Relaxed structures: P-3m1 TiTe2(0001) on F-43m ZnS(110)

10 cells of TiTe2(0001) on 6 of ZnS(110), with [1-100] along [1-1-2]; the film is strained by +0.4% and −1.6% in the plane and +0.9% along its normal. The learned potential PET-MAD placed the film on the substrate, for up to three pairs of terminations. DFT then relaxed up to 6 Å on each side of the interface, with the rest of the substrate held and the rest of the film rigid, and the same atoms of each slab alone.

The interface (60 S, 40 Te, 20 Ti and 60 Zn atoms), relaxed in r2SCAN+rVV10:
180
Lattice="3.7975 5.3705 0 -15.19 10.7409 0 0 0 44.8" pbc="T T F"
S -3.799 4.121 7.094
S -0.002 4.121 7.094
S -11.394 9.491 7.094
S -7.597 9.491 7.094
S -3.799 9.491 7.094
S -11.394 14.861 7.094
Zn -1.902 3.068 7.659
Zn 1.896 3.067 7.659
Zn -9.497 8.438 7.659
Zn -5.699 8.438 7.659
Zn -1.902 8.438 7.659
Zn -9.497 13.809 7.659
Zn -3.796 5.366 9.034
Zn 0.002 5.366 9.034
Zn -11.391 10.737 9.034
Zn -7.593 10.737 9.034
Zn -3.796 10.737 9.034
Zn -11.391 16.107 9.034
S -1.898 1.343 9.135
S -9.493 6.714 9.135
S -5.695 6.714 9.135
S -1.898 6.714 9.135
S -13.29 12.084 9.135
S -9.493 12.084 9.135
Zn -1.898 2.696 11.042
Zn 1.9 2.696 11.042
S -3.796 4.047 10.992
S 0.001 4.047 10.992
Zn -9.493 8.066 11.042
Zn -5.695 8.066 11.042
Zn -1.898 8.066 11.042
S -11.391 9.418 10.992
S -7.594 9.418 10.992
S -3.796 9.418 10.992
Zn -9.493 13.437 11.042
S -11.391 14.788 10.992
Zn 0 0 12.912
S -1.899 1.343 12.912
Zn -7.595 5.37 12.912
Zn -3.798 5.371 12.912
Zn 0 5.37 12.912
S -9.494 6.713 12.912
S -5.696 6.713 12.912
S -1.899 6.713 12.912
Zn -11.393 10.741 12.912
Zn -7.595 10.741 12.912
S -13.291 12.084 12.912
S -9.494 12.084 12.912
Zn -1.899 2.685 14.811
Zn 1.899 2.685 14.811
S -3.798 4.028 14.811
S 0 4.028 14.811
Zn -9.494 8.056 14.811
Zn -5.696 8.056 14.811
Zn -1.899 8.056 14.811
S -11.393 9.398 14.811
S -7.595 9.398 14.811
S -3.798 9.398 14.811
Zn -9.494 13.426 14.811
S -11.393 14.769 14.811
Zn 0 0 16.71
S -1.899 1.343 16.71
Zn -7.595 5.37 16.71
Zn -3.798 5.371 16.71
Zn 0 5.37 16.71
S -9.494 6.713 16.71
S -5.696 6.713 16.71
S -1.899 6.713 16.71
Zn -11.393 10.741 16.71
Zn -7.595 10.741 16.71
S -13.291 12.084 16.71
S -9.494 12.084 16.71
Zn -1.899 2.685 18.609
Zn 1.899 2.685 18.609
S -3.798 4.028 18.609
S 0 4.028 18.609
Zn -9.494 8.056 18.609
Zn -5.696 8.056 18.609
Zn -1.899 8.056 18.609
S -11.393 9.398 18.609
S -7.595 9.398 18.609
S -3.798 9.398 18.609
Zn -9.494 13.426 18.609
S -11.393 14.769 18.609
Zn 0.002 0.003 20.495
S -1.893 1.357 20.516
Zn -7.595 5.379 20.484
Zn -3.79 5.381 20.486
Zn 0.001 5.386 20.482
S -9.493 6.728 20.515
S -5.695 6.723 20.509
S -1.896 6.736 20.522
Zn -11.398 10.751 20.485
Zn -7.596 10.752 20.485
S -13.294 12.099 20.517
S -9.497 12.096 20.52
S -3.779 4.026 22.389
S 0.004 4.036 22.387
S -11.408 9.389 22.384
S -7.592 9.394 22.387
S -3.798 9.389 22.386
S -11.395 14.76 22.401
Zn -1.881 2.675 22.464
Zn 1.89 2.678 22.465
Zn -5.694 8.041 22.455
Zn -9.501 8.06 22.455
Zn -1.885 8.059 22.476
Zn -9.506 13.406 22.48
Zn -7.612 5.721 23.89
Zn -3.764 5.713 23.913
Zn 0.013 5.728 23.905
Zn -11.413 11.08 23.9
Zn -7.602 11.087 23.904
Zn 0.005 0.308 23.961
S -1.88 1.44 24.406
S -9.505 6.827 24.397
S -5.69 6.776 24.378
S -1.878 6.826 24.42
S -13.3 12.185 24.404
S -9.511 12.152 24.418
Te -11.504 15.509 27.538
Te 0.224 3.176 27.56
Te 0.566 6.944 27.649
Te -11.839 11.738 27.626
Te -2.847 5.317 27.674
Te -2.437 9.087 27.714
Te -8.806 9.592 27.682
Te -8.407 13.367 27.658
Te -5.82 7.482 27.794
Te -5.398 11.196 27.771
Ti -1.907 3.318 29.337
Ti 1.509 4.947 29.28
Ti -14.036 11.937 29.265
Ti -10.606 13.555 29.306
Ti -1.546 7.082 29.404
Ti -10.98 9.792 29.387
Ti -7.581 11.408 29.419
Ti -4.953 5.468 29.459
Ti -7.964 7.636 29.477
Ti -4.557 9.237 29.511
Te -1.003 1.333 30.997
Te -0.617 5.08 31.043
Te -13.19 9.982 31.025
Te -12.791 13.714 30.987
Te -4.036 3.469 31.101
Te -10.154 7.83 31.133
Te -9.769 11.601 31.079
Te -7.091 5.657 31.185
Te -3.659 7.233 31.159
Te -6.734 9.438 31.171
Te 0.232 3.127 34.375
Te -2.806 5.275 34.375
Te 0.611 6.886 34.375
Te -5.844 7.423 34.375
Te -2.427 9.034 34.375
Te -8.882 9.571 34.375
Te -5.465 11.182 34.375
Te -11.92 11.72 34.375
Te -8.503 13.331 34.375
Te -11.541 15.479 34.375
Ti -1.914 3.305 36.094
Ti 1.503 4.916 36.094
Ti -4.952 5.453 36.094
Ti -1.535 7.064 36.094
Ti -7.99 7.601 36.094
Ti -4.573 9.212 36.094
Ti -11.028 9.749 36.094
Ti -7.611 11.361 36.094
Ti -14.066 11.898 36.094
Ti -10.649 13.509 36.094
Te -1.043 1.325 37.822
Te -4.081 3.473 37.822
Te -0.664 5.084 37.822
Te -7.119 5.621 37.822
Te -3.702 7.232 37.822
Te -10.157 7.769 37.822
Te -6.74 9.381 37.822
Te -13.195 9.918 37.822
Te -9.778 11.529 37.822
Te -12.816 13.677 37.822

The strained slab of P-3m1 TiTe2(0001) alone (40 Te and 20 Ti atoms), relaxed in r2SCAN+rVV10:
60
Lattice="3.7975 5.3705 0 -15.19 10.7409 0 0 0 24" pbc="T T F"
Te 0.26 3.163 6.94
Te -2.779 5.311 6.94
Te 0.64 6.922 6.94
Te -5.816 7.46 6.941
Te -2.398 9.071 6.941
Te -8.854 9.608 6.942
Te -5.436 11.219 6.942
Te -11.892 11.756 6.941
Te -8.474 13.367 6.941
Te -11.512 15.515 6.94
Ti -1.893 3.334 8.662
Ti 1.522 4.946 8.662
Ti -4.931 5.482 8.663
Ti -1.515 7.094 8.662
Ti -7.969 7.631 8.664
Ti -4.554 9.242 8.664
Ti -11.007 9.779 8.664
Ti -7.59 11.392 8.664
Ti -14.046 11.926 8.662
Ti -10.629 13.539 8.663
Te -1.018 1.357 10.363
Te -4.056 3.505 10.363
Te -0.638 5.116 10.363
Te -7.094 5.654 10.364
Te -3.675 7.264 10.364
Te -10.132 7.802 10.365
Te -6.713 9.413 10.365
Te -13.169 9.949 10.364
Te -9.752 11.56 10.364
Te -12.79 13.708 10.363
Te 0.238 3.128 13.586
Te -2.8 5.276 13.586
Te 0.618 6.887 13.586
Te -5.838 7.424 13.586
Te -2.42 9.035 13.586
Te -8.876 9.572 13.586
Te -5.458 11.183 13.586
Te -11.914 11.72 13.586
Te -8.496 13.332 13.586
Te -11.534 15.48 13.586
Ti -1.908 3.306 15.305
Ti 1.51 4.917 15.305
Ti -4.946 5.454 15.305
Ti -1.528 7.065 15.305
Ti -7.984 7.602 15.305
Ti -4.566 9.213 15.305
Ti -11.022 9.75 15.305
Ti -7.604 11.361 15.305
Ti -14.06 11.899 15.305
Ti -10.642 13.51 15.305
Te -1.037 1.326 17.033
Te -4.075 3.474 17.033
Te -0.657 5.085 17.033
Te -7.113 5.622 17.033
Te -3.695 7.233 17.033
Te -10.151 7.77 17.033
Te -6.733 9.382 17.033
Te -13.189 9.918 17.033
Te -9.771 11.53 17.033
Te -12.809 13.678 17.033
